Relaxed point defects in Ti2Ge3Si (C2221)

Each is one defect in a periodic cell, named by the atoms that it adds and removes. Nearby atoms may have rearranged, and its site needn't be the most stable one. Unless it was free, the lattice is the bulk crystal's, which may come from another functional.

Pb in place of one Ti atom (Ge24PbSi8Ti15), relaxed in r2SCAN:
48
Lattice="4.9675 8.5258 0 4.9675 -8.5258 0 -4.9675 0 -8.7008" pbc="T T T"
Ge -1.205 -1.404 -8.685
Ge 3.744 -1.412 -8.678
Ti 1.25 0.011 -8.687
Ge 1.309 2.81 -8.658
Ti -1.273 4.259 -8.687
Ge -2.336 0.581 -6.576
Si 2.356 3.688 -6.563
Si 2.621 -4.84 -6.485
Ge 0.005 -3.34 -6.524
Ti -2.482 -2.141 -6.531
Ti 2.493 -2.142 -6.517
Si 4.973 -0.953 -6.524
Si 0.005 -0.739 -6.524
Ge 2.347 0.58 -6.472
Ti 0.005 2.135 -6.524
Pb 4.972 2.114 -6.522
Ge 0.004 4.985 -6.524
Ge 3.669 -5.715 -4.389
Ge 1.215 -1.403 -4.363
Ge 6.202 -1.413 -4.37
Ti -1.24 0.011 -4.36
Ti 1.283 4.26 -4.36
Ti 1.262 -4.227 -4.325
Ge 3.703 -2.85 -4.31
Ti 3.751 -0.031 -4.322
Ge 1.232 1.466 -4.332
Ge 3.691 5.686 -4.314
Ge 6.227 1.266 -4.161
Ge 3.673 2.989 -4.215
Ti 2.489 -6.334 -2.173
Ge 4.942 -4.978 -2.23
Si 2.488 -3.541 -2.174
Ti -0.003 -2.113 -2.171
Ti 4.981 -2.114 -2.176
Ge 2.489 -0.7 -2.174
Ge 7.456 -0.689 -2.173
Si 0.037 0.737 -2.232
Ti 2.489 2.102 -2.173
Si 2.489 4.95 -2.173
Si 4.941 0.738 -2.115
Ge 5.004 3.548 -2.116
Ge 8.689 1.267 -0.185
Ge 6.269 -5.537 -0.13
Ti 3.715 -4.226 -0.022
Ge 6.254 -2.84 -0.033
Ti 1.227 -0.031 -0.025
Ge 3.747 1.466 -0.014
Ge 6.242 5.676 -0.036

Pb in place of one Ge atom (Ge23PbSi8Ti16), relaxed in r2SCAN:
48
Lattice="4.9675 8.5258 0 4.9675 -8.5258 0 -4.9675 0 -8.7008" pbc="T T T"
Ge 1.267 -5.685 -8.665
Ge -1.217 -1.431 -8.668
Ge 3.777 -1.408 -8.688
Ti -3.74 -0.001 -8.695
Ge 1.244 2.834 -8.689
Ti -1.256 4.255 -8.698
Si 2.541 -5.023 -6.504
Pb 0 -3.566 -6.526
Ti 2.535 -2.115 -6.536
Si 4.967 -0.736 -6.526
Si 0 -0.627 -6.526
Ge -2.488 0.699 -6.517
Ge 2.488 0.699 -6.534
Ti 4.967 2.032 -6.526
Ti 0 2.121 -6.526
Si 2.427 3.502 -6.547
Ge 0 4.967 -6.526
Ti 2.432 6.411 -6.515
Ge 3.723 -5.692 -4.362
Ge 1.217 -1.431 -4.383
Ge 6.158 -1.408 -4.363
Ti 3.74 -0.001 -4.356
Ge 3.701 2.84 -4.386
Ti 1.256 4.255 -4.353
Ti 1.312 -4.302 -4.27
Ge 3.697 -2.85 -4.321
Ti -1.222 0.006 -4.346
Ge 1.223 1.415 -4.324
Ge 6.182 1.413 -4.31
Ge 3.607 5.742 -4.242
Ti 2.484 -6.36 -2.175
Ge 4.982 -4.948 -2.18
Si 2.484 -3.534 -2.175
Ti 0.008 -2.11 -2.174
Ti 4.959 -2.11 -2.177
Ge 2.484 -0.693 -2.175
Ge 7.451 -0.665 -2.175
Si 0.016 0.715 -2.179
Si 4.951 0.715 -2.171
Ti 2.484 2.146 -2.175
Ge 4.953 3.578 -2.171
Si 2.484 4.925 -2.175
Ti 3.656 -4.302 -0.08
Ge 6.328 -2.783 -0.108
Ti 6.19 0.006 -0.005
Ge 3.745 1.415 -0.027
Ge 8.72 1.413 -0.041
Ge 6.238 5.675 -0.029

Pb in place of one Si atom (Ge24PbSi7Ti16), relaxed in r2SCAN:
48
Lattice="4.9675 8.5258 0 4.9675 -8.5258 0 -4.9675 0 -8.7008" pbc="T T T"
Ge 1.282 -5.68 -8.672
Ge 3.748 -1.409 -8.672
Ti -3.743 0.004 -8.697
Ge 1.273 2.852 -8.687
Ti -1.258 4.264 -8.696
Ge 2.549 0.749 -6.553
Si 2.493 -4.981 -6.518
Ge 0 -3.667 -6.526
Ti 2.542 -2.183 -6.508
Pb 0 -0.715 -6.526
Si 4.967 -0.731 -6.526
Ge -2.549 0.749 -6.499
Ti 4.967 2.112 -6.526
Ti 0 2.22 -6.526
Si 2.474 3.545 -6.533
Ge 0 4.983 -6.526
Ti 2.425 6.343 -6.543
Ge 3.694 -5.673 -4.364
Ge 6.187 -1.409 -4.38
Ti 3.743 0.004 -4.354
Ge 3.686 2.846 -4.379
Ti 1.258 4.264 -4.356
Ti 1.258 -4.273 -4.347
Ge 3.727 -2.864 -4.305
Ge 1.33 -1.495 -4.263
Ti -1.281 0.048 -4.256
Ge 1.205 1.424 -4.331
Ge 6.155 1.43 -4.306
Ge 3.693 5.694 -4.328
Ge 4.985 -4.957 -2.169
Si 2.484 -3.58 -2.175
Ti 4.98 -2.12 -2.181
Ge 7.451 -0.714 -2.175
Ge 2.484 -0.631 -2.175
Si 0.013 0.707 -2.167
Si 4.954 0.707 -2.183
Ti 2.484 2.149 -2.175
Ti 7.451 2.126 -2.175
Ge 4.95 3.568 -2.182
Si 2.484 4.974 -2.175
Ti 4.955 6.405 -2.169
Ge 3.638 -1.495 -0.087
Ti 6.249 0.048 -0.094
Ti 3.71 -4.273 -0.004
Ge 6.242 -2.832 -0.022
Ge 3.762 1.424 -0.02
Ge 8.747 1.43 -0.045
Ge 6.208 5.662 -0.046
